Relaxed surfaces of CaGeO3 (P-1)

Miller indices refer to the conventional cell with roughly a = 7.3 Å, b = 7.5 Å, c = 8.1 Å, alpha = 103.4°, beta = 94.4°, gamma = 90.1°. A slab's termination, or an adsorbate's site, needn't be the most stable one. Unless it was free, the lattice is the bulk crystal's, which may come from another functional.

A (10-1) slab with OH added as an adsorbate (12 Ca, 12 Ge, 1 H and 37 O atoms, net moment 1 μB), relaxed in r2SCAN with the first 43 atoms held:
62
Lattice="7.5431 0 0 -1.9127 10.3006 0 0 0 27.1702" pbc="T T F"
O 0.147 6.185 6.417
Ca 5.772 5.024 7.12
Ca 1.678 4.827 7.536
Ge 0.051 7.415 7.644
O 0.218 9.075 7.565
O 3.877 4.046 7.762
O -0.277 3.735 7.901
O 6.024 6.874 8.408
O 3.936 1.193 8.784
O 1.213 6.645 8.832
O -0.078 1.045 8.949
Ge 3.635 2.851 9.024
Ge 0.191 2.7 9.202
O 1.901 3.201 9.287
Ca 0.028 10.296 9.432
O 3.693 7.528 9.464
Ca 3.722 10.131 9.505
Ge 5.384 7.353 10.006
Ge 2.08 7.379 10.198
O 5.799 8.985 10.402
O 1.71 9.046 10.456
O 4.342 3.349 10.584
O -0.4 3.248 10.783
O 5.637 6.163 11.206
O 1.93 6.275 11.5
O 5.62 0.914 11.616
Ge 5.662 2.639 11.602
O 1.921 0.997 11.708
Ca 3.782 5.063 12.124
Ca -0.021 5.169 12.141
Ca 5.636 9.831 12.529
Ca 1.833 9.937 12.546
O 5.607 3.703 12.962
Ge 1.866 2.06 13.068
O 1.908 3.786 13.054
O 3.685 8.725 13.17
O -0.022 8.838 13.464
O 0.384 1.452 13.887
O 3.186 1.351 14.086
O 3.905 5.954 14.215
O -0.184 6.016 14.268
Ge 3.535 7.621 14.473
Ge 0.232 7.648 14.664
Ca 5.626 4.703 15.233
Ca 1.912 4.862 15.171
O 1.918 7.441 15.187
O 5.628 1.419 15.432
Ge -0.208 1.855 15.522
Ge 3.907 1.906 15.609
O 0.107 3.522 15.789
O 3.673 3.582 15.792
O 4.357 8.407 15.846
O -0.409 8.18 16.237
O 3.527 0.828 16.881
O 0.265 0.869 16.903
Ge 5.57 7.652 16.936
O 5.425 5.987 17.079
Ca 3.609 10.087 17.402
Ca 0.095 9.873 17.798
O 5.49 8.852 18.229
O 2.034 9.181 18.727
H 2.23 8.467 19.336

A (10-1) slab with OH added as an adsorbate (12 Ca, 12 Ge, 1 H and 37 O atoms, net moment 1 μB), relaxed in r2SCAN with the first 43 atoms held:
62
Lattice="7.5431 0 0 -1.9127 10.3006 0 0 0 27.1702" pbc="T T F"
O 0.147 6.185 6.417
Ca 5.772 5.024 7.12
Ca 1.678 4.827 7.536
Ge 0.051 7.415 7.644
O 0.218 9.075 7.565
O 3.877 4.046 7.762
O -0.277 3.735 7.901
O 6.024 6.874 8.408
O 3.936 1.193 8.784
O 1.213 6.645 8.832
O -0.078 1.045 8.949
Ge 3.635 2.851 9.024
Ge 0.191 2.7 9.202
O 1.901 3.201 9.287
Ca 0.028 10.296 9.432
O 3.693 7.528 9.464
Ca 3.722 10.131 9.505
Ge 5.384 7.353 10.006
Ge 2.08 7.379 10.198
O 5.799 8.985 10.402
O 1.71 9.046 10.456
O 4.342 3.349 10.584
O -0.4 3.248 10.783
O 5.637 6.163 11.206
O 1.93 6.275 11.5
O 5.62 0.914 11.616
Ge 5.662 2.639 11.602
O 1.921 0.997 11.708
Ca 3.782 5.063 12.124
Ca -0.021 5.169 12.141
Ca 5.636 9.831 12.529
Ca 1.833 9.937 12.546
O 5.607 3.703 12.962
Ge 1.866 2.06 13.068
O 1.908 3.786 13.054
O 3.685 8.725 13.17
O -0.022 8.838 13.464
O 0.384 1.452 13.887
O 3.186 1.351 14.086
O 3.905 5.954 14.215
O -0.184 6.016 14.268
Ge 3.535 7.621 14.473
Ge 0.232 7.648 14.664
Ca 5.628 4.701 15.235
Ca 1.9 4.886 15.173
O 1.92 7.448 15.192
O 5.664 1.51 15.484
Ge -0.141 1.953 15.526
Ge 3.94 1.885 15.58
O 0.113 3.62 15.735
O 3.615 3.511 15.924
O 4.384 8.353 15.856
O -0.407 8.117 16.265
O 3.535 0.492 16.606
O 0.3 0.911 16.825
Ge 5.567 7.571 17.012
O 5.407 5.907 17.081
Ca 3.919 10.134 17.279
Ca -0.126 9.898 17.718
O 5.478 8.752 18.283
O 3.93 0.367 18.74
H 3.861 1.306 18.96

A (10-1) slab (12 Ca, 12 Ge and 36 O atoms), relaxed in r2SCAN with the first 43 atoms held:
60
Lattice="7.5431 0 0 -1.9127 10.3006 0 0 0 27.1702" pbc="T T F"
O 0.147 6.185 6.417
Ca 5.772 5.024 7.12
Ca 1.678 4.827 7.536
Ge 0.051 7.415 7.644
O 0.218 9.075 7.565
O 3.877 4.046 7.762
O -0.277 3.735 7.901
O 6.024 6.874 8.408
O 3.936 1.193 8.784
O 1.213 6.645 8.832
O -0.078 1.045 8.949
Ge 3.635 2.851 9.024
Ge 0.191 2.7 9.202
O 1.901 3.201 9.287
Ca 0.028 10.296 9.432
O 3.693 7.528 9.464
Ca 3.722 10.131 9.505
Ge 5.384 7.353 10.006
Ge 2.08 7.379 10.198
O 5.799 8.985 10.402
O 1.71 9.046 10.456
O 4.342 3.349 10.584
O -0.4 3.248 10.783
O 5.637 6.163 11.206
O 1.93 6.275 11.5
O 5.62 0.914 11.616
Ge 5.662 2.639 11.602
O 1.921 0.997 11.708
Ca 3.782 5.063 12.124
Ca -0.021 5.169 12.141
Ca 5.636 9.831 12.529
Ca 1.833 9.937 12.546
O 5.607 3.703 12.962
Ge 1.866 2.06 13.068
O 1.908 3.786 13.054
O 3.685 8.725 13.17
O -0.022 8.838 13.464
O 0.384 1.452 13.887
O 3.186 1.351 14.086
O 3.905 5.954 14.215
O -0.184 6.016 14.268
Ge 3.535 7.621 14.473
Ge 0.232 7.648 14.664
Ca 5.588 4.703 15.238
Ca 1.894 4.87 15.166
O 1.922 7.473 15.207
O 5.628 1.502 15.383
Ge -0.204 2.002 15.468
Ge 3.892 1.848 15.647
O 0.065 3.656 15.72
O 4.402 8.355 15.84
O 3.592 3.507 15.886
O -0.411 8.126 16.261
O 0.262 0.967 16.769
O 3.651 0.653 16.907
Ge 5.564 7.585 17.026
O 5.399 5.924 17.106
Ca 3.941 10.177 17.134
Ca -0.156 9.975 17.549
O 5.47 8.815 18.252

A (10-1) slab with OH added as an adsorbate (12 Ca, 12 Ge, 1 H and 37 O atoms, net moment 1 μB), relaxed in HSE06+D4 with the first 43 atoms held:
62
Lattice="7.5431 0 0 -1.9127 10.3006 0 0 0 27.1702" pbc="T T F"
O 0.147 6.185 6.417
Ca 5.772 5.024 7.12
Ca 1.678 4.827 7.536
Ge 0.051 7.415 7.644
O 0.218 9.075 7.565
O 3.877 4.046 7.762
O -0.277 3.735 7.901
O 6.024 6.874 8.408
O 3.936 1.193 8.784
O 1.213 6.645 8.832
O -0.078 1.045 8.949
Ge 3.635 2.851 9.024
Ge 0.191 2.7 9.202
O 1.901 3.201 9.287
Ca 0.028 10.296 9.432
O 3.693 7.528 9.464
Ca 3.722 10.131 9.505
Ge 5.384 7.353 10.006
Ge 2.08 7.379 10.198
O 5.799 8.985 10.402
O 1.71 9.046 10.456
O 4.342 3.349 10.584
O -0.4 3.248 10.783
O 5.637 6.163 11.206
O 1.93 6.275 11.5
O 5.62 0.914 11.616
Ge 5.662 2.639 11.602
O 1.921 0.997 11.708
Ca 3.782 5.063 12.124
Ca -0.021 5.169 12.141
Ca 5.636 9.831 12.529
Ca 1.833 9.937 12.546
O 5.607 3.703 12.962
Ge 1.866 2.06 13.068
O 1.908 3.786 13.054
O 3.685 8.725 13.17
O -0.022 8.838 13.464
O 0.384 1.452 13.887
O 3.186 1.351 14.086
O 3.905 5.954 14.215
O -0.184 6.016 14.268
Ge 3.535 7.621 14.473
Ge 0.232 7.648 14.664
Ca 5.65 4.689 15.228
Ca 1.896 4.829 15.166
O 1.917 7.461 15.183
O 5.632 1.421 15.4
Ge -0.195 1.832 15.537
Ge 3.93 1.929 15.578
O 0.109 3.495 15.791
O 3.69 3.597 15.765
O 4.357 8.396 15.849
O -0.414 8.184 16.232
O 0.223 0.772 16.878
O 3.537 0.882 16.868
Ge 5.578 7.628 16.885
O 5.445 5.985 17.101
Ca 3.579 10.116 17.327
Ca 0.121 9.925 17.729
O 5.496 8.869 18.204
O 2.032 9.176 18.654
H 2.196 8.454 19.257

A (10-1) slab with OH added as an adsorbate (12 Ca, 12 Ge, 1 H and 37 O atoms, net moment 1 μB), relaxed in HSE06+D4 with the first 43 atoms held:
62
Lattice="7.5431 0 0 -1.9127 10.3006 0 0 0 27.1702" pbc="T T F"
O 0.147 6.185 6.417
Ca 5.772 5.024 7.12
Ca 1.678 4.827 7.536
Ge 0.051 7.415 7.644
O 0.218 9.075 7.565
O 3.877 4.046 7.762
O -0.277 3.735 7.901
O 6.024 6.874 8.408
O 3.936 1.193 8.784
O 1.213 6.645 8.832
O -0.078 1.045 8.949
Ge 3.635 2.851 9.024
Ge 0.191 2.7 9.202
O 1.901 3.201 9.287
Ca 0.028 10.296 9.432
O 3.693 7.528 9.464
Ca 3.722 10.131 9.505
Ge 5.384 7.353 10.006
Ge 2.08 7.379 10.198
O 5.799 8.985 10.402
O 1.71 9.046 10.456
O 4.342 3.349 10.584
O -0.4 3.248 10.783
O 5.637 6.163 11.206
O 1.93 6.275 11.5
O 5.62 0.914 11.616
Ge 5.662 2.639 11.602
O 1.921 0.997 11.708
Ca 3.782 5.063 12.124
Ca -0.021 5.169 12.141
Ca 5.636 9.831 12.529
Ca 1.833 9.937 12.546
O 5.607 3.703 12.962
Ge 1.866 2.06 13.068
O 1.908 3.786 13.054
O 3.685 8.725 13.17
O -0.022 8.838 13.464
O 0.384 1.452 13.887
O 3.186 1.351 14.086
O 3.905 5.954 14.215
O -0.184 6.016 14.268
Ge 3.535 7.621 14.473
Ge 0.232 7.648 14.664
Ca 1.914 4.86 15.164
O 1.917 7.434 15.174
Ca 5.61 4.766 15.264
O 5.627 1.362 15.478
Ge -0.265 1.923 15.453
Ge 3.897 1.881 15.62
O 0.075 3.551 15.782
O 3.681 3.557 15.788
O 4.345 8.415 15.834
O -0.418 8.197 16.216
O 3.495 0.804 16.881
O 0.351 0.99 16.867
Ge 5.564 7.697 16.954
O 5.417 6.036 17.075
Ca 3.513 9.972 17.43
Ca 0.076 9.822 17.821
O 5.478 8.942 18.175
O 1.962 9.1 18.748
H 2.145 8.404 19.375

A (10-1) slab (12 Ca, 12 Ge and 36 O atoms), relaxed in HSE06+D4 with the first 43 atoms held:
60
Lattice="7.5431 0 0 -1.9127 10.3006 0 0 0 27.1702" pbc="T T F"
O 0.147 6.185 6.417
Ca 5.772 5.024 7.12
Ca 1.678 4.827 7.536
Ge 0.051 7.415 7.644
O 0.218 9.075 7.565
O 3.877 4.046 7.762
O -0.277 3.735 7.901
O 6.024 6.874 8.408
O 3.936 1.193 8.784
O 1.213 6.645 8.832
O -0.078 1.045 8.949
Ge 3.635 2.851 9.024
Ge 0.191 2.7 9.202
O 1.901 3.201 9.287
Ca 0.028 10.296 9.432
O 3.693 7.528 9.464
Ca 3.722 10.131 9.505
Ge 5.384 7.353 10.006
Ge 2.08 7.379 10.198
O 5.799 8.985 10.402
O 1.71 9.046 10.456
O 4.342 3.349 10.584
O -0.4 3.248 10.783
O 5.637 6.163 11.206
O 1.93 6.275 11.5
O 5.62 0.914 11.616
Ge 5.662 2.639 11.602
O 1.921 0.997 11.708
Ca 3.782 5.063 12.124
Ca -0.021 5.169 12.141
Ca 5.636 9.831 12.529
Ca 1.833 9.937 12.546
O 5.607 3.703 12.962
Ge 1.866 2.06 13.068
O 1.908 3.786 13.054
O 3.685 8.725 13.17
O -0.022 8.838 13.464
O 0.384 1.452 13.887
O 3.186 1.351 14.086
O 3.905 5.954 14.215
O -0.184 6.016 14.268
Ge 3.535 7.621 14.473
Ge 0.232 7.648 14.664
Ca 5.588 4.718 15.237
Ca 1.894 4.859 15.157
O 1.921 7.474 15.194
O 5.627 1.498 15.368
Ge -0.214 2.005 15.456
Ge 3.899 1.85 15.634
O 0.057 3.655 15.704
O 4.4 8.35 15.836
O 3.597 3.504 15.873
O -0.416 8.132 16.249
O 0.253 0.976 16.754
O 3.657 0.657 16.893
Ge 5.567 7.593 17.017
O 5.409 5.936 17.1
Ca 3.94 10.176 17.112
Ca -0.159 9.992 17.509
O 5.474 8.827 18.233
